Relaxed crystal structures

MgAl7 (Fm-3m), relaxed in LDA:
{"group": "Fm-3m", "cell": {"a": 8.059}, "sites": [["Mg", "4a", 0, 0, 0], ["Al", "4b", 0.5, 0.5, 0.5], ["Al", "24d", 0, 0.25, 0.25]]}

Ni4Al3Ge (R3), relaxed in r2SCAN:
{"group": "R3", "cell": {"a": 6.516, "c": 7.869}, "sites": [["Ni", "3a", 0, 0, 0], ["Ni", "9b", 0.0299, 0.2629, 0.4772], ["Al", "9b", 0.1086, 0.7078, 0.9073], ["Ge", "3a", 0, 0, 0.7018]]}

Ni4Al3Ge (R-3m), relaxed in r2SCAN:
{"group": "R-3m", "cell": {"a": 4.055, "c": 19.889}, "sites": [["Ge", "3a", 0, 0, 0], ["Ni", "6c", 0, 0, 0.1235], ["Ni", "6c", 0, 0, 0.3741], ["Al", "3b", 0, 0, 0.5], ["Al", "6c", 0, 0, 0.2474]]}

Tm3Ni3Al (Cmcm), relaxed in r2SCAN:
{"group": "Cmcm", "cell": {"a": 4.065, "b": 9.719, "c": 12.838}, "sites": [["Tm", "4c", 0, 0.008, 0.25], ["Tm", "8f", 0, 0.2907, 0.1045], ["Ni", "4c", 0, 0.712, 0.25], ["Ni", "8f", 0, 0.4208, 0.5894], ["Al", "4a", 0, 0, 0]]}

SrNi2Al5 (Immm), relaxed in r2SCAN:
{"group": "Immm", "cell": {"a": 4.002, "b": 7.067, "c": 9.82}, "sites": [["Sr", "2a", 0, 0, 0], ["Ni", "4j", 0.5, 0, 0.2686], ["Al", "2d", 0.5, 0, 0.5], ["Al", "8l", 0, 0.1884, 0.3356]]}

Mg2Ni3Zn (R-3m), relaxed in r2SCAN:
{"group": "R-3m", "cell": {"a": 4.91, "c": 11.593}, "sites": [["Zn", "3a", 0, 0, 0], ["Ni", "9d", 0.5, 0, 0.5], ["Mg", "6c", 0, 0, 0.3767]]}
